Relaxed structures: amorphous Al0.6Sn0.4O1.24N0.31 on GaN

The learned potential PET-MAD made the insulator by melting and quenching. DFT then relaxed each cell, the stacks only partly.

A periodic stack with two interfaces, and hydrogen caps where the channel is cut (Al30Ga120H18N138O67Sn20), relaxed in r2SCAN:
393
Lattice="9.5674 5.5237 0 -9.5674 5.5237 0 0 0 47.3654" pbc="T T T"
Ga 1.535 2.757 0.025
Ga 1.573 8.278 0.038
Ga -1.573 2.751 0.067
Ga -6.403 5.515 0.081
Ga -0.019 11.017 0.134
Ga -4.782 2.773 0.194
N 3.142 1.836 0.643
N -4.758 4.625 0.613
N -1.611 4.625 0.563
N 1.524 4.606 0.625
N 4.739 4.61 0.601
N 7.929 4.605 0.643
N -3.229 7.389 0.629
N -0.039 7.386 0.624
N 6.366 7.365 0.635
N -0.003 1.821 0.718
N 3.188 7.399 0.667
N 1.603 10.102 0.693
Ga 0.008 1.842 2.633
Ga 3.185 1.851 2.596
Ga -4.771 4.616 2.603
Ga -1.593 4.617 2.553
Ga 1.579 4.606 2.568
Ga 4.778 4.602 2.552
Ga 7.959 4.596 2.584
Ga -3.195 7.373 2.567
Ga -0.013 7.365 2.575
Ga 3.182 7.361 2.621
Ga 6.384 7.352 2.608
Ga 1.597 10.12 2.627
N 0 0 3.237
N -4.784 2.762 3.237
N -1.595 2.762 3.237
N 1.595 2.762 3.237
N 4.784 2.762 3.237
N -6.378 5.524 3.237
N -3.189 5.524 3.237
N 0 5.524 3.237
N 3.189 5.524 3.237
N 6.378 5.524 3.237
N -1.595 8.286 3.237
N 1.595 8.286 3.237
Ga 0 0 5.194
Ga -4.784 2.762 5.194
Ga -1.595 2.762 5.194
Ga 1.595 2.762 5.194
Ga 4.784 2.762 5.194
Ga -6.378 5.524 5.194
Ga -3.189 5.524 5.194
Ga 0 5.524 5.194
Ga 3.189 5.524 5.194
Ga 6.378 5.524 5.194
Ga -1.595 8.286 5.194
Ga 1.595 8.286 5.194
N -3.189 1.841 5.835
N 0 1.841 5.835
N 3.189 1.841 5.835
N -7.973 4.603 5.835
N -4.784 4.603 5.835
N -1.595 4.603 5.835
N 1.595 4.603 5.835
N 4.784 4.603 5.835
N 7.973 4.603 5.835
N -3.189 7.365 5.835
N 0 7.365 5.835
N 3.189 7.365 5.835
Ga -3.189 1.841 7.792
Ga 0 1.841 7.792
Ga 3.189 1.841 7.792
Ga -7.973 4.603 7.792
Ga -4.784 4.603 7.792
Ga -1.595 4.603 7.792
Ga 1.595 4.603 7.792
Ga 4.784 4.603 7.792
Ga 7.973 4.603 7.792
Ga -3.189 7.365 7.792
Ga 0 7.365 7.792
Ga 3.189 7.365 7.792
N 0 0 8.432
N -4.784 2.762 8.432
N -1.595 2.762 8.432
N 1.595 2.762 8.432
N 4.784 2.762 8.432
N -6.378 5.524 8.432
N -3.189 5.524 8.432
N 0 5.524 8.432
N 3.189 5.524 8.432
N 6.378 5.524 8.432
N -1.595 8.286 8.432
N 1.595 8.286 8.432
Ga 0 0 10.389
Ga -4.784 2.762 10.389
Ga -1.595 2.762 10.389
Ga 1.595 2.762 10.389
Ga 4.784 2.762 10.389
Ga -6.378 5.524 10.389
Ga -3.189 5.524 10.389
Ga 0 5.524 10.389
Ga 3.189 5.524 10.389
Ga 6.378 5.524 10.389
Ga -1.595 8.286 10.389
Ga 1.595 8.286 10.389
N -3.189 1.841 11.029
N 0 1.841 11.029
N 3.189 1.841 11.029
N -7.973 4.603 11.029
N -4.784 4.603 11.029
N -1.595 4.603 11.029
N 1.595 4.603 11.029
N 4.784 4.603 11.029
N 7.973 4.603 11.029
N -3.189 7.365 11.029
N 0 7.365 11.029
N 3.189 7.365 11.029
H -3.189 1.841 12.049
H 0 1.841 12.049
H 3.189 1.841 12.049
H -7.973 4.603 12.049
H -1.595 4.603 12.049
H 4.784 4.603 12.049
H -3.189 7.365 12.049
H 0 7.365 12.049
H 3.189 7.365 12.049
H -3.189 1.841 16.009
H 0 1.841 16.009
H 3.189 1.841 16.009
H -7.973 4.603 16.009
H -1.595 4.603 16.009
H 4.784 4.603 16.009
H -3.189 7.365 16.009
H 0 7.365 16.009
H 3.189 7.365 16.009
N -3.189 1.841 17.029
N 0 1.841 17.029
N 3.189 1.841 17.029
N -7.973 4.603 17.029
N -4.784 4.603 17.029
N -1.595 4.603 17.029
N 1.595 4.603 17.029
N 4.784 4.603 17.029
N 7.973 4.603 17.029
N -3.189 7.365 17.029
N 0 7.365 17.029
N 3.189 7.365 17.029
Ga 0 0 17.669
Ga -4.784 2.762 17.669
Ga -1.595 2.762 17.669
Ga 1.595 2.762 17.669
Ga 4.784 2.762 17.669
Ga -6.378 5.524 17.669
Ga -3.189 5.524 17.669
Ga 0 5.524 17.669
Ga 3.189 5.524 17.669
Ga 6.378 5.524 17.669
Ga -1.595 8.286 17.669
Ga 1.595 8.286 17.669
N 0 0 19.626
N -4.784 2.762 19.626
N -1.595 2.762 19.626
N 1.595 2.762 19.626
N 4.784 2.762 19.626
N -6.378 5.524 19.626
N -3.189 5.524 19.626
N 0 5.524 19.626
N 3.189 5.524 19.626
N 6.378 5.524 19.626
N -1.595 8.286 19.626
N 1.595 8.286 19.626
Ga -3.189 1.841 20.266
Ga 0 1.841 20.266
Ga 3.189 1.841 20.266
Ga -7.973 4.603 20.266
Ga -4.784 4.603 20.266
Ga -1.595 4.603 20.266
Ga 1.595 4.603 20.266
Ga 4.784 4.603 20.266
Ga 7.973 4.603 20.266
Ga -3.189 7.365 20.266
Ga 0 7.365 20.266
Ga 3.189 7.365 20.266
N -3.189 1.841 22.223
N 0 1.841 22.223
N 3.189 1.841 22.223
N -7.973 4.603 22.223
N -4.784 4.603 22.223
N -1.595 4.603 22.223
N 1.595 4.603 22.223
N 4.784 4.603 22.223
N 7.973 4.603 22.223
N -3.189 7.365 22.223
N 0 7.365 22.223
N 3.189 7.365 22.223
Ga 0 0 22.863
Ga -4.784 2.762 22.863
Ga -1.595 2.762 22.863
Ga 1.595 2.762 22.863
Ga 4.784 2.762 22.863
Ga -6.378 5.524 22.863
Ga -3.189 5.524 22.863
Ga 0 5.524 22.863
Ga 3.189 5.524 22.863
Ga 6.378 5.524 22.863
Ga -1.595 8.286 22.863
Ga 1.595 8.286 22.863
N 0 0 24.82
N -4.784 2.762 24.82
N -1.595 2.762 24.82
N 1.595 2.762 24.82
N 4.784 2.762 24.82
N -6.378 5.524 24.82
N -3.189 5.524 24.82
N 0 5.524 24.82
N 3.189 5.524 24.82
N 6.378 5.524 24.82
N -1.595 8.286 24.82
N 1.595 8.286 24.82
Ga -7.97 4.61 25.44
Ga -0.009 7.36 25.444
Ga 3.193 7.36 25.436
Ga -3.188 1.843 25.46
Ga 0.015 1.835 25.496
Ga 3.19 1.854 25.487
Ga -4.779 4.61 25.483
Ga -1.598 4.597 25.458
Ga 1.596 4.591 25.466
Ga 4.796 4.598 25.474
Ga -3.195 7.372 25.491
Ga -1.583 10.125 25.471
N -3.188 1.865 27.411
N 3.201 1.862 27.433
N -7.931 4.588 27.368
N -1.582 4.572 27.404
N 1.612 4.573 27.425
N 4.832 4.606 27.414
N -0.003 7.332 27.391
N 3.201 7.343 27.384
N -1.538 10.11 27.406
N 0.047 1.804 27.462
N -4.75 4.618 27.48
N -3.185 7.371 27.457
Ga 1.592 8.28 27.914
Ga -1.577 2.719 28.041
Ga -6.382 5.545 28.037
Ga 0.022 5.494 28.005
Ga 3.224 5.494 27.979
Ga 4.78 8.273 28.035
Ga -3.123 5.536 28.078
Ga 6.437 5.553 28.063
Ga -1.568 8.285 28.071
Ga 0.052 10.993 28.107
Ga 1.626 2.749 28.181
Ga 4.78 2.764 28.17
O 1.601 8.053 29.773
O -1.4 2.623 29.888
O -0.2 5.273 29.866
N 6.632 5.542 29.905
O 3.108 5.555 29.877
O -6.45 5.685 29.894
O 4.414 8.273 29.898
O 0.427 10.723 29.927
O -2.968 5.573 30.013
N -1.51 8.113 30.012
N 4.656 2.96 30.064
N 1.626 2.832 30.182
Al 3.046 7.258 30.463
Al -0.092 3.581 30.597
Al 3.188 3.882 30.682
Al -1.417 6.297 30.718
Sn 6.38 3.726 30.757
Sn -4.787 4.735 30.794
Al -7.997 6.404 30.799
Sn 0.214 8.724 31.096
Sn 7.613 6.587 31.31
O -0.012 1.302 31.893
O 2.499 7.367 32.083
O -0.695 4.053 32.18
O -0.69 6.993 32.2
O -3.005 2.253 32.434
O 3.459 4.482 32.387
O -7.276 5.8 32.369
N 6.7 4.664 32.572
O 0.087 9.798 32.711
N -4.312 4.916 32.77
Al 2.696 5.996 33.096
Al 0.716 0.445 33.399
Al 0.445 3.725 33.527
Sn -2.603 3.869 33.506
O 1.111 5.396 33.555
O 1.474 2.324 33.802
Sn -5.947 5.321 33.889
Sn 4.945 4.495 33.951
Al -0.351 6.486 34.009
O 4.175 6.387 34.07
Sn -1.574 9.449 34.078
O -1.98 5.656 34.338
O 8.676 5.878 34.389
O -0.81 3.221 34.609
O -0.412 8.065 34.761
O -7.766 5.376 34.879
O -5.952 3.555 35.041
O -5.559 6.991 35.108
N -3.337 9.01 35.119
Al 2.522 2.448 35.176
Al -1.474 1.746 35.293
N -3.155 2.716 35.289
O 3.293 4.075 35.279
Al 4.622 7.611 35.315
O 0.102 5.748 35.78
Al -4.294 7.871 36.259
Sn -1.793 5.347 36.41
N -2.89 3.563 36.547
Sn 2.298 9.631 36.517
O 1.749 2.743 36.733
O 4.277 6.844 36.795
O -1.043 1.361 36.947
O -3.56 6.349 36.936
Al 3.008 4.12 37.132
Al 0.791 6.479 37.214
O 1.421 8.071 37.183
Al 0.622 1.75 37.69
N 4.479 3.215 37.699
O -7.898 5.602 37.661
O -5.531 3.917 37.802
Al -2.066 2.608 37.92
O 2.01 5.38 38.034
O -0.784 6.261 38.056
Al -4.271 5.142 38.15
Al 4.461 7.7 38.277
O -0.482 3.146 38.432
O 6.17 7.474 38.855
O -2.815 4.713 39.053
O -5.368 6.219 39.132
Al -4.669 7.889 39.212
Al -7.146 5.813 39.301
O 1.244 1.657 39.419
Al 2.27 6.14 39.682
O 3.609 7.175 39.665
Sn -1.448 5.94 39.953
N -2.849 7.566 40.049
Al -0.024 2.826 40.092
O 0.857 7.085 40.304
O -7.326 4.596 40.494
O -1.365 1.683 40.617
O -0.079 4.588 40.58
Al 6.363 7.04 40.584
O 4.386 2.792 40.881
O 2.631 4.913 40.938
N 5.898 5.301 41.032
Sn -2.282 9.37 41.117
Sn 1.272 8.68 41.443
Al 4.293 4.478 41.461
O -3.882 2.781 41.561
N -0.388 9.89 41.559
O 0.82 2.633 41.754
Al 1.164 4.371 41.831
Sn -3.858 6.874 41.834
Sn -0.094 0.805 41.975
O -1.989 5.904 42.15
Sn -4.793 3.71 42.949
N -2.804 8.325 42.947
O 2.7 8.936 43.035
N -4.975 5.745 43.056
O 4.246 4.283 43.218
O 0.433 7.487 43.286
O 1.394 4.913 43.447
O -1.262 1.352 43.518
O -8.331 6.154 43.514
Sn -1.453 6.963 43.976
O -3.999 2.826 44.527
Sn 5.987 3.894 44.491
Al -2.674 1.672 44.615
Sn 2.812 3.932 44.618
Al 1.356 6.52 44.581
Sn 1.752 10.023 44.553
Al 0.073 1.535 44.81
Al -4.896 6.34 44.807
N 4.476 2.659 45.371
N 6.308 5.635 45.386
O -3.305 5.874 45.426
O -0.21 6.009 45.406
O 1.381 2.652 45.481
N 2.746 5.711 45.528
O 1.614 8.276 45.544
O -1.883 8.391 45.461
O -6.249 5.377 45.559
O -1.366 2.336 45.673
O -9.268 5.49 45.69
Ga -3.172 5.581 47.25
Ga -0.033 5.57 47.246
Ga 4.722 2.759 47.318
Ga 6.344 5.524 47.253
Ga 3.144 5.57 47.312
Ga -1.638 8.306 47.301
